Relaxed structures from a DFT study of an adlayer of CN on Ru/Si-terminated CsCl-type RuSi(110)

They can include metastable forms and reference structures, such as a clean host or a free molecule. Learned potentials proposed many of the starting structures, and made any amorphous part.

A slab (C14N14Ru32Si32), relaxed in rev-vdW-DF2 with the first 32 atoms held:
92
Lattice="10.1525 0 0 -3.3842 9.5719 0 0 0 22.5" pbc="T T F"
Ru 0.846 1.196 6
Si 3.384 1.196 6
Ru 5.922 1.196 6
Si 8.46 1.196 6
Si 0 3.59 6
Ru 2.538 3.59 6
Si 5.076 3.59 6
Ru 7.614 3.59 6
Ru -0.846 5.982 6
Si 1.692 5.982 6
Ru 4.23 5.982 6
Si 6.768 5.982 6
Si -1.692 8.375 6
Ru 0.846 8.375 6
Si 3.384 8.375 6
Ru 5.922 8.375 6
Si 0 0 8.072
Ru 2.538 0 8.072
Si 5.076 0 8.072
Ru 7.614 0 8.072
Ru -0.846 2.393 8.072
Si 1.692 2.393 8.072
Ru 4.23 2.393 8.072
Si 6.768 2.393 8.072
Si -1.692 4.786 8.072
Ru 0.846 4.786 8.072
Si 3.384 4.786 8.072
Ru 5.922 4.786 8.072
Ru -2.538 7.179 8.072
Si 0 7.179 8.072
Ru 2.538 7.179 8.072
Si 5.076 7.179 8.072
Ru 0.829 1.223 10.053
Ru 7.626 3.535 10.097
Ru -0.863 6.009 10.053
Ru 5.934 8.321 10.097
Si 3.36 1.195 10.152
Ru 5.955 1.163 10.179
Si 8.504 1.158 10.172
Si -0.064 3.583 10.175
Ru 2.531 3.595 10.164
Si 5.058 3.595 10.153
Ru 4.262 5.949 10.178
Si 6.812 5.944 10.172
Si 1.668 5.981 10.153
Si -1.756 8.369 10.175
Ru 0.838 8.381 10.164
Si 3.366 8.381 10.153
Ru 2.416 0.032 12.144
Si 6.71 2.5 12.059
Ru 0.723 4.818 12.144
Si 5.017 7.286 12.059
Ru 4.209 2.319 12.187
Si 1.674 2.41 12.227
Ru 2.517 7.105 12.187
Si -0.018 7.195 12.229
Ru -0.732 2.289 12.308
Si 3.376 4.736 12.309
Ru 5.963 4.705 12.299
Ru -2.425 7.076 12.309
Si 1.684 9.522 12.31
Ru 4.271 9.491 12.299
Si -1.593 4.685 13.2
Si -3.284 9.474 13.201
C 7.725 1.771 13.51
C 6.032 6.557 13.51
C 3.011 3.016 13.711
C 1.32 7.802 13.712
C 4.933 1.322 13.808
C 3.24 6.108 13.808
C 2.433 0.191 14.12
C 0.74 4.976 14.12
C 0.015 2.231 14.157
C 5.722 4.104 14.178
C -1.678 7.019 14.157
C 4.03 8.891 14.178
N 7.515 1.92 14.691
N 5.822 6.704 14.691
N 5.174 1.062 14.934
N 2.799 3.177 14.869
N 3.482 5.848 14.935
N 1.106 7.963 14.869
C 8.322 4.392 15.012
C 6.63 9.178 15.012
N 2.524 0.35 15.279
N 0.328 2.255 15.287
N 5.438 3.828 15.281
N 0.832 5.134 15.278
N -1.365 7.042 15.287
N 3.746 8.614 15.281
N 8.186 4.224 16.159
N 6.493 9.009 16.159

A slab (C14N14Ru32Si32), relaxed in rev-vdW-DF2 with the first 32 atoms held:
92
Lattice="10.1525 0 0 -3.3842 9.5719 0 0 0 22.5" pbc="T T F"
Ru 0.846 1.196 6
Si 3.384 1.196 6
Ru 5.922 1.196 6
Si 8.46 1.196 6
Si 0 3.59 6
Ru 2.538 3.59 6
Si 5.076 3.59 6
Ru 7.614 3.59 6
Ru -0.846 5.982 6
Si 1.692 5.982 6
Ru 4.23 5.982 6
Si 6.768 5.982 6
Si -1.692 8.375 6
Ru 0.846 8.375 6
Si 3.384 8.375 6
Ru 5.922 8.375 6
Si 0 0 8.072
Ru 2.538 0 8.072
Si 5.076 0 8.072
Ru 7.614 0 8.072
Ru -0.846 2.393 8.072
Si 1.692 2.393 8.072
Ru 4.23 2.393 8.072
Si 6.768 2.393 8.072
Si -1.692 4.786 8.072
Ru 0.846 4.786 8.072
Si 3.384 4.786 8.072
Ru 5.922 4.786 8.072
Ru -2.538 7.179 8.072
Si 0 7.179 8.072
Ru 2.538 7.179 8.072
Si 5.076 7.179 8.072
Ru 0.828 8.349 10.014
Ru 5.904 8.349 10.013
Si 3.463 1.126 10.104
Si 8.54 1.127 10.104
Ru 0.922 1.234 10.085
Ru 5.998 1.234 10.087
Ru 2.51 3.61 10.128
Ru 7.586 3.609 10.129
Ru -0.849 5.981 10.109
Ru 4.227 5.979 10.108
Si -1.746 8.402 10.141
Si 3.331 8.402 10.14
Si -0.01 3.627 10.262
Si 5.067 3.626 10.262
Si 1.65 5.907 10.259
Si 6.726 5.907 10.259
Si 1.862 2.339 12.084
Si 6.941 2.338 12.085
Ru 4.267 2.194 12.178
Ru 9.347 2.195 12.179
Si -0.214 7.124 12.183
Si 4.861 7.123 12.181
Ru 2.32 7.33 12.164
Ru 7.392 7.33 12.165
Ru -0.804 9.466 12.151
Ru 4.276 9.467 12.15
Ru 0.572 4.833 12.639
Ru 5.648 4.832 12.641
Si -3.297 9.561 12.873
Si 1.783 9.562 12.869
C 0.779 3.02 13.483
C 5.855 3.016 13.481
C -0.877 4.879 13.834
C 4.198 4.873 13.836
C 3.438 2.013 13.984
C 8.516 2.022 13.986
C -0.449 8.678 13.98
C 4.628 8.689 13.984
C 2.287 7.196 14.059
C 7.356 7.197 14.06
N 3.339 4.708 14.638
N 8.417 4.715 14.636
N 0.522 0.236 14.659
N 5.598 0.233 14.656
N 0.8 2.637 14.772
N 5.873 2.633 14.771
Si 1.675 5.222 14.821
Si 6.751 5.22 14.821
C 0.736 1.382 14.913
C 5.808 1.379 14.911
N -0.354 8.135 15.019
N 4.721 8.151 15.026
N 3.168 1.825 15.11
N 8.247 1.837 15.112
N 2.069 6.93 15.209
N 7.136 6.931 15.21
C 0.94 4.692 16.409
C 6.024 4.684 16.41
N 0.43 4.487 17.434
N 5.521 4.473 17.438
